Relaxed structures from a DFT study of Ge on Ru's site in Ru (P63/mmc)

They can include metastable forms and reference structures, such as a clean host or a free molecule. Learned potentials proposed many of the starting structures, and made any amorphous part.

A periodic cell (GeRu95), relaxed in PBEsol:
96
Lattice="10.764 0 0 -5.382 9.3219 0 0 0 12.7418" pbc="T T T"
Ge 0.004 1.555 1.057
Ru 2.721 1.562 1.057
Ru 5.386 1.552 1.057
Ru 8.05 1.562 1.057
Ru -1.362 3.905 1.057
Ru 1.369 3.905 1.057
Ru 4.039 3.885 1.057
Ru 6.732 3.885 1.057
Ru -2.685 6.217 1.057
Ru 0.004 6.216 1.057
Ru 2.692 6.217 1.057
Ru 5.386 6.217 1.057
Ru -4.026 8.52 1.057
Ru -1.342 8.546 1.057
Ru 1.349 8.546 1.057
Ru 4.033 8.519 1.057
Ru 1.354 0.775 3.204
Ru 4.041 0.78 3.185
Ru 6.73 0.78 3.185
Ru 9.417 0.775 3.204
Ru 0.004 3.115 3.204
Ru 2.698 3.11 3.185
Ru 5.386 3.109 3.184
Ru 8.074 3.11 3.185
Ru -1.344 5.439 3.185
Ru 1.351 5.438 3.185
Ru 4.041 5.439 3.184
Ru 6.73 5.439 3.184
Ru -2.689 7.768 3.185
Ru 0.004 7.77 3.182
Ru 2.696 7.768 3.185
Ru 5.385 7.766 3.185
Ru 0.004 1.555 5.297
Ru 2.698 1.554 5.306
Ru 5.386 1.554 5.306
Ru 8.073 1.554 5.306
Ru -1.343 3.889 5.306
Ru 1.35 3.889 5.306
Ru 4.038 3.884 5.303
Ru 6.734 3.884 5.303
Ru -2.687 6.216 5.306
Ru 0.004 6.216 5.304
Ru 2.694 6.216 5.306
Ru 5.386 6.219 5.303
Ru -4.03 8.544 5.306
Ru -1.342 8.546 5.304
Ru 1.349 8.546 5.304
Ru 4.037 8.544 5.306
Ru 1.347 0.779 7.428
Ru 4.041 0.782 7.428
Ru 6.73 0.782 7.427
Ru 9.424 0.779 7.428
Ru 0.004 3.107 7.428
Ru 2.693 3.108 7.428
Ru 5.386 3.11 7.428
Ru 8.078 3.108 7.428
Ru -1.345 5.438 7.427
Ru 1.353 5.438 7.428
Ru 4.041 5.438 7.427
Ru 6.73 5.439 7.428
Ru -2.69 7.767 7.428
Ru 0.004 7.769 7.427
Ru 2.697 7.767 7.428
Ru 5.386 7.771 7.428
Ru 2.698 1.554 9.549
Ru 5.386 1.554 9.549
Ru 8.073 1.554 9.549
Ru -1.343 3.889 9.549
Ru 1.35 3.889 9.549
Ru -2.687 6.216 9.549
Ru 2.694 6.216 9.549
Ru -4.03 8.544 9.549
Ru 4.037 8.544 9.549
Ru 0.004 1.555 9.558
Ru 4.038 3.884 9.552
Ru 6.734 3.884 9.552
Ru 0.003 6.216 9.551
Ru 5.386 6.219 9.552
Ru -1.342 8.546 9.551
Ru 1.349 8.546 9.551
Ru 1.354 0.775 11.652
Ru 4.041 0.78 11.671
Ru 6.73 0.78 11.67
Ru 9.417 0.775 11.652
Ru 0.003 3.114 11.652
Ru 2.697 3.11 11.671
Ru 5.385 3.109 11.671
Ru 8.074 3.11 11.671
Ru -1.344 5.439 11.67
Ru 1.351 5.438 11.671
Ru 4.041 5.439 11.671
Ru 6.73 5.439 11.671
Ru -2.689 7.768 11.67
Ru 0.004 7.769 11.673
Ru 2.696 7.768 11.67
Ru 5.385 7.766 11.671
